Relaxed structures from a DFT study of an O vacancy near the interface of amorphous HfO2 on amorphous In3GaZn2O8

They can include metastable forms and reference structures, such as a clean host or a free molecule. Learned potentials proposed many of the starting structures, and made any amorphous part.

A periodic cell (Ga20Hf80In60O319Zn40, charge +1, net moment 1 μB), relaxed in HSE06:
519
Lattice="11 11 0 -11 11 0 0 0 26.6804" pbc="T T T"
O 5.82 8.451 0.018
O -5.843 14.505 0.123
O 4.204 6.141 0.292
In 1.804 9.201 0.275
O 4.339 16.738 0.312
In 1.713 20.223 0.267
O -5.974 11.01 0.514
O 5.02 11.075 0.538
O -7.527 8.261 0.709
Ga 0.849 4.068 0.757
Ga 0.805 15.076 0.756
O -0.448 5.407 0.93
O -0.528 16.389 0.919
In -1.357 1.835 0.95
In -1.372 12.812 0.957
O 0.408 7.802 1.101
Zn -5.983 12.827 1.109
Zn 5.084 12.933 1.123
O 0.402 18.762 1.114
O -3.959 5.312 1.429
Zn -4.084 7.402 1.415
Zn 6.862 7.401 1.407
O -3.976 16.372 1.423
O -2.129 7.354 1.546
O -3.566 9.668 1.454
O 7.373 9.709 1.514
O -2.178 18.384 1.559
In -1.369 9.399 1.776
In -1.399 20.399 1.804
O 0.615 2.583 1.906
O 0.723 10.229 1.883
In 1.925 11.952 1.888
O 0.587 13.58 1.904
O 0.689 21.185 1.899
O 1.97 5.041 1.991
In -6.155 9.497 1.952
In 5.006 9.601 2.013
In -9.122 11.913 1.956
O 1.924 16.058 1.962
In 3.66 17.507 2.088
In 3.69 6.435 2.225
Zn -5.16 15.061 2.16
In -2.086 5.284 2.345
Zn -3.784 11.39 2.325
Ga 0.737 6.454 2.364
Zn 7.261 11.479 2.356
O 3.562 13.168 2.437
In -2.125 16.286 2.378
Ga 0.73 17.452 2.409
O -1.763 11.4 2.473
O 9.256 11.414 2.479
O -7.456 13.101 2.462
O -4.55 13.24 2.472
O 6.465 13.325 2.527
Zn 5.969 15.171 2.504
O -5.619 7.609 2.743
O -1.808 3.22 2.764
O 5.328 7.658 2.755
O -1.846 14.221 2.775
O -7.898 10.373 2.921
O 3.167 10.393 2.871
O 2.139 7.421 3.144
Zn 3.056 3.748 3.328
Zn 3.011 14.826 3.28
O 2.122 18.345 3.26
O 4.664 4.971 3.411
O -5.245 10.669 3.547
O 4.592 16.044 3.457
O -0.483 5.993 3.649
O 5.797 10.781 3.604
In 1.539 9.292 3.671
O -0.523 17.001 3.656
In 1.519 20.227 3.705
O -0.742 9.105 3.869
Zn -6.806 11.788 3.869
Zn 4.192 11.869 3.851
O -0.755 20.107 3.893
In 0.017 3.36 4.006
Zn -3.295 13.467 3.953
Zn 7.801 13.479 4
In -0.011 14.333 4.003
O -3.097 5.627 4.231
O 0.669 1.285 4.306
O 0.645 12.277 4.315
O -3.099 16.651 4.272
In -1.08 11.118 4.522
In 9.947 11.127 4.536
In -5.252 6.601 4.667
In 5.796 6.553 4.666
In -1.765 7.398 4.663
In -1.78 18.405 4.688
O 1.861 3.993 4.775
O 7.254 8.122 4.82
O 1.831 14.995 4.759
O -3.727 8.102 4.852
O -3.017 11.683 4.926
O 8.023 11.703 4.952
In -4.379 9.934 5.331
In 6.629 9.949 5.355
O -7.536 12.309 5.518
O 3.44 12.302 5.51
O -1.2 3.679 5.631
O 3.814 6.888 5.621
O -1.192 14.687 5.648
O -9.174 9.284 5.749
O 1.833 9.269 5.713
O -3.934 14.102 5.689
O 7.064 14.112 5.698
O 3.815 17.911 5.677
Ga -2.913 4.674 5.859
Ga -2.898 15.65 5.87
In 2.602 5.252 6.249
In 2.59 16.261 6.219
O -4.68 5.536 6.347
O -6.274 9.707 6.327
O 4.725 9.697 6.319
In -9.477 12.109 6.264
In 1.502 12.117 6.262
O -4.681 16.518 6.371
O -1.108 7.91 6.547
Ga 3.341 8.449 6.489
Ga -7.664 8.469 6.526
O -0.368 11.011 6.528
O 10.65 11.018 6.536
O -1.124 18.922 6.567
Ga -6.749 11.4 6.933
Ga 4.235 11.392 6.915
In -3.379 12.424 6.943
Zn -5.487 14.592 6.897
Zn 5.503 14.6 6.88
Zn 0.313 9.154 6.969
In 7.613 12.436 6.967
Zn 0.305 20.155 6.991
O -3.566 10.361 7.203
O 7.442 10.367 7.216
O -5.436 12.57 7.405
O 5.549 12.563 7.388
O 3.842 4.264 7.515
O -2.183 5.301 7.455
O 1.01 5.498 7.488
O 3.831 15.267 7.491
O -2.187 16.297 7.47
O 1.013 16.506 7.486
In -0.432 3.957 7.666
In -0.425 14.961 7.674
O 0.847 2.24 7.921
Ga -1.854 7.036 7.941
O -8.276 11.271 7.919
O 2.714 11.264 7.908
O 0.841 13.237 7.925
Ga -1.854 18.028 7.957
O -1.921 2.305 8.071
O -1.927 13.298 8.067
Zn -4.645 6.058 8.171
O 2.805 8.093 8.22
Zn -4.636 17.044 8.192
O 2.809 19.103 8.255
In -0.711 11.559 8.57
In 10.296 11.567 8.574
O 7.534 7.547 8.746
O -3.466 7.551 8.736
O -4.666 15.074 8.823
O 6.33 15.081 8.802
O 0.469 9.747 8.857
O 0.468 20.753 8.874
Zn 1.469 6.709 8.981
Zn 1.47 17.71 8.983
In 7.029 9.648 9.096
In -3.97 9.658 9.089
O -0.594 7.009 9.288
O -0.591 18.008 9.299
Zn -5.572 12.321 9.425
Zn 5.417 12.316 9.409
Zn -8.874 12.922 9.365
Zn 2.124 12.915 9.363
In -8.393 9.775 9.537
In 2.604 9.764 9.52
In 4.299 15.461 9.543
In 4.307 4.456 9.567
O -5.984 10.387 9.572
O 5.016 10.382 9.568
In -2.984 3.36 9.748
O -1.965 10.031 9.735
O 9.029 10.034 9.741
O -3.705 12.241 9.729
O 7.287 12.258 9.715
O -0.969 4.226 9.79
O -5.738 6.414 9.828
O 5.266 6.41 9.841
In -2.976 14.344 9.751
O -0.967 15.223 9.795
O -7.018 13.445 9.891
O 3.98 13.45 9.882
O 2.656 5.648 10.252
Ga -0.503 8.788 10.256
O 2.654 16.645 10.251
Ga -0.504 19.791 10.268
O -0.582 1.188 10.522
O -0.577 12.187 10.518
O 1.325 8.028 10.705
O -8.692 11.438 10.746
O 2.316 11.43 10.737
O 1.324 19.027 10.719
Ga -1.205 5.894 10.777
Ga -1.205 16.892 10.786
In -4.001 7.046 10.984
In 7.001 7.043 10.998
In 3.772 7.17 11.142
In 3.768 18.174 11.131
O 1.645 2.955 11.188
O -2.998 5.26 11.159
O -4.358 9.063 11.158
O 6.636 9.059 11.162
In 8.511 11.58 11.246
O 1.647 13.951 11.189
O -2.995 16.257 11.17
O -1.841 7.651 11.323
In -2.476 11.571 11.255
O -1.842 18.652 11.331
O -7.428 9.14 11.539
O 3.567 9.137 11.534
Ga -5.838 10.122 11.535
Ga 5.155 10.121 11.533
In -0.395 3.02 11.577
In -0.392 14.017 11.58
O -2.491 2.7 11.765
Zn 0.757 11.373 11.844
O -2.486 13.694 11.77
Zn -10.251 11.374 11.851
In -7.444 12.909 11.925
In 3.559 12.91 11.919
O 4.043 4.062 12.104
In 2.027 4.774 12.108
O -0.203 9.677 12.081
O 4.04 15.059 12.107
In 2.029 15.773 12.11
O -0.204 20.677 12.091
O -0.13 5.223 12.167
O -5.58 11.876 12.221
O 5.421 11.874 12.215
O -0.129 16.221 12.172
O -5.6 6.744 12.541
O 5.403 6.741 12.553
In 1.316 8.315 12.782
In 1.313 19.31 12.791
Zn -2.956 4.206 12.9
Zn -2.96 15.197 12.906
O -2.941 10.691 13.028
O 8.055 10.696 13.021
In -1.885 8.789 13.078
In -1.886 19.792 13.086
O -0.172 1.515 13.158
O 2.594 6.591 13.169
O -0.171 12.509 13.156
O 2.595 17.587 13.174
Ga 4.972 5.087 13.273
Ga 4.971 16.092 13.267
O -8.382 12.006 13.568
O 2.62 12.005 13.563
O -5.796 9.856 13.676
O 5.2 9.854 13.671
O -4.613 15.086 13.806
O 6.39 15.092 13.794
O -0.305 7.486 13.857
O -0.309 18.481 13.862
O 1.236 3.934 13.956
Zn -5.132 8.046 13.976
Zn 5.869 8.049 13.98
O 1.233 14.932 13.955
O -3.273 7.739 14.096
O 7.727 7.746 14.109
Hf -4.642 11.417 14.207
Hf 6.361 11.412 14.204
Zn -7.627 10.364 14.331
Zn 3.373 10.366 14.33
O -1.809 4.601 14.415
Hf -0.031 5.577 14.369
O -1.814 15.597 14.42
Hf -0.035 16.573 14.373
Hf 1.193 2.033 14.685
O 2.229 8.768 14.654
Zn -1.211 11.74 14.697
Zn 9.79 11.74 14.697
Hf 1.195 13.031 14.681
O 2.229 19.766 14.657
O 4.312 5.299 15.007
O 4.32 16.302 15.005
O -5.795 12.924 15.102
O 5.213 12.925 15.092
Hf 3.133 6.997 15.342
Hf 3.133 17.994 15.343
O -10.505 10.96 15.396
O 0.492 10.959 15.395
O -2.926 11.468 15.384
O 8.077 11.452 15.385
Zn -2.711 6.72 15.568
Zn -2.719 17.715 15.578
O -0.556 2.448 15.662
O -6.111 7.979 15.671
O 4.89 7.979 15.674
O -0.552 13.451 15.661
O 1.483 5.921 15.821
Hf -5.186 14.898 15.777
Hf 5.826 14.898 15.764
O 1.482 16.917 15.824
O -5.127 10.773 16.193
O 5.868 10.768 16.185
O -8.537 13.373 16.238
O 2.466 13.385 16.23
O -0.993 5.954 16.253
O -7.876 10.716 16.29
O 3.121 10.723 16.29
O -0.998 16.951 16.256
Hf -1.746 3.871 16.432
O -4.042 5.448 16.384
O -3.522 13.814 16.392
O 7.487 13.808 16.385
Hf -1.749 14.864 16.437
O -4.064 16.455 16.396
Hf -9.628 9.746 16.675
Hf 1.372 9.744 16.67
Hf 4.343 12.22 16.838
Hf -6.659 12.211 16.851
O -3.364 7.94 17.063
O 7.638 7.939 17.073
Hf -5.192 8.937 17.2
Hf 5.812 8.939 17.198
O 2.491 7.832 17.272
Hf -3.225 11.921 17.311
Hf 7.785 11.92 17.31
O 4.676 14.398 17.339
O 2.488 18.833 17.275
O -0.203 8.296 17.38
O -6.336 14.392 17.354
O -0.205 19.297 17.378
O 0.139 4.117 17.598
Hf 0.642 6.422 17.639
O 0.13 15.123 17.604
Hf 0.639 17.424 17.639
O -1.54 10.694 17.664
O 9.47 10.691 17.666
Hf 2.014 3.317 17.913
Hf 2.009 14.326 17.906
O -1.754 2.08 18.249
O -2.365 4.659 18.217
O -1.756 13.091 18.234
O -2.375 15.666 18.22
Hf -3.919 6.025 18.346
Hf -1.964 8.815 18.336
O -5.06 12.276 18.333
O 5.94 12.274 18.321
Hf -1.959 19.818 18.341
O -5.695 7.395 18.429
O 5.303 7.391 18.428
Hf -3.933 17.023 18.36
O -6.51 9.903 18.528
O 4.499 9.896 18.528
O -3.784 10.025 18.527
O 7.223 10.034 18.527
O -9.708 10.685 18.477
O 1.282 10.681 18.471
O 2.184 5.186 18.711
O -7.639 12.896 18.693
O 3.362 12.905 18.674
O 2.173 16.193 18.711
O 0.895 2.143 19.135
O 0.896 13.143 19.121
Hf -0.514 0.57 19.23
Hf -0.522 11.58 19.218
O 5.988 15.813 19.34
Hf -0.948 3.678 19.429
Hf 3.617 8.146 19.374
Hf -7.394 8.155 19.373
Hf 5.241 14.003 19.434
Hf -0.959 14.692 19.431
O -5.034 15.811 19.351
O -0.311 5.883 19.505
O -2.647 7.191 19.492
Hf -5.766 13.991 19.453
O -0.324 16.898 19.507
O -2.673 18.208 19.514
O 1.506 7.73 19.753
O 1.494 18.737 19.759
O -0.991 9.5 19.994
Hf -5.106 10.695 20.035
Hf 5.898 10.716 20.023
O -0.974 20.5 19.989
Hf -8.5 11.68 20.098
Hf 2.485 11.699 20.076
O -4.174 13.445 20.515
O 6.811 13.421 20.518
Hf 1.532 5.787 20.626
Hf 1.523 16.797 20.631
O 3.619 17.577 20.646
O -1.171 1.949 20.711
O -2.287 4.497 20.728
O 3.629 6.566 20.66
O -8.289 9.716 20.747
O 2.711 9.732 20.735
O -6.482 12.042 20.739
O 4.501 12.037 20.722
O -1.178 12.957 20.691
O -2.295 15.522 20.733
O -5.932 9.032 20.906
O 5.063 9.045 20.899
O 0.487 4 21.032
O -10.361 11.198 21.01
O 0.628 11.202 20.994
O 0.473 15.008 21.031
Hf -1.693 6.335 21.127
O 4.289 14.697 21.131
Hf -1.698 17.363 21.125
Hf 0.698 9.094 21.176
O -6.697 14.684 21.19
Hf 0.694 20.086 21.198
O -3.681 10.639 21.391
O 7.296 10.623 21.417
O -8.69 12.928 21.734
O 2.288 12.941 21.708
O 0.113 6.981 21.884
O 0.096 18.001 21.887
Hf -3.511 14.487 21.992
Hf 7.485 14.481 21.99
Hf 0.326 2.155 22.072
O -2.951 7.596 22.09
Hf 0.303 13.159 22.072
O -2.95 18.622 22.142
Hf 4.372 5.469 22.226
Hf 4.4 16.506 22.205
O -4.584 5.206 22.384
O -4.598 16.207 22.414
O 2.257 5.621 22.53
Hf 3.882 9.19 22.547
O 2.256 16.654 22.527
Hf -7.107 9.129 22.584
Hf -2.78 9.507 22.649
Hf 4.141 13.175 22.632
Hf 8.149 9.535 22.734
Hf -6.843 13.137 22.686
O 1.96 8.582 22.811
O -0.764 9.398 22.784
O 1.944 19.574 22.833
O -0.831 20.427 22.812
O -2.128 5.353 23.071
O -6.794 11.02 23.12
O 4.184 11.059 23.128
O -2.126 16.361 23.074
O 4.789 7.41 23.238
O -2.079 13.609 23.248
O -2.135 2.616 23.302
O -6.214 7.363 23.263
O -4.799 13.353 23.262
O 6.179 13.372 23.263
O 4.036 15.075 23.612
O 0.594 0.679 23.733
O 4.061 4.06 23.721
O 0.6 11.688 23.716
O 0.412 3.243 23.816
Hf -3.717 6.575 23.796
Hf 1.328 6.885 23.785
O 0.426 14.267 23.811
Hf -3.696 17.556 23.775
Hf 1.346 17.869 23.821
O -2.37 10.889 24.227
O -3.709 8.635 24.256
O 7.183 8.612 24.346
O 8.576 10.909 24.298
O 3.207 12.884 24.546
Hf -1.269 15.206 24.544
Hf -1.285 4.223 24.56
Hf -3.426 12.662 24.632
O -7.778 12.796 24.581
Hf -0.469 10.241 24.682
Hf 7.509 12.736 24.689
Hf -0.504 21.262 24.7
O -7.265 9.173 24.838
O -0.034 5.9 24.91
O 3.714 9.254 24.888
O -4.867 11.202 24.941
O 6.119 11.212 24.947
O -0.08 16.922 24.909
O -5.22 5.81 25
O 5.777 5.828 25.016
O 2.859 6.38 24.969
O 2.803 17.3 25.044
O 0.578 8.492 25.223
Hf 1.176 1.909 25.257
Hf -6.884 11.078 25.259
Hf 4.114 11.186 25.271
Hf 1.156 12.909 25.261
O 0.557 19.516 25.252
Hf 4.579 7.467 25.391
O -3 14.495 25.427
O -2.953 3.513 25.521
O -2.549 6.235 25.466
O -2.595 17.226 25.496
Hf -6.505 7.372 25.58
Hf 3.83 15.313 25.58
Hf 3.823 4.506 25.654
Hf -3.696 9.888 26.066
Hf 7.263 9.952 26.12
O -0.163 0.593 26.197
O -0.393 3.136 26.215
O 2.166 3.58 26.233
O -1.696 9.153 26.202
O -0.164 11.573 26.18
O -0.432 14.125 26.202
O -1.739 20.165 26.241
Zn -4.264 4.681 26.319
Hf -0.952 7.126 26.339
O 5.272 14.158 26.343
O 2.136 14.526 26.277
Zn -4.125 15.763 26.287
Hf -0.977 18.12 26.373
O -8.632 11.276 26.509
O 2.37 11.382 26.483
O -4.962 8.309 26.55
O -3.036 11.966 26.59
O 7.933 11.967 26.652
